Relaxed crystal structures

Eu3PtCl3 (I4132), relaxed in r2SCAN+rVV10:
{"group": "I4_132", "cell": {"a": 11.743}, "sites": [["Eu", "24g", 0.125, 0.1229, 0.3729], ["Pt", "8a", 0.125, 0.125, 0.125], ["Cl", "24h", 0.125, 0.3764, 0.8736]]}
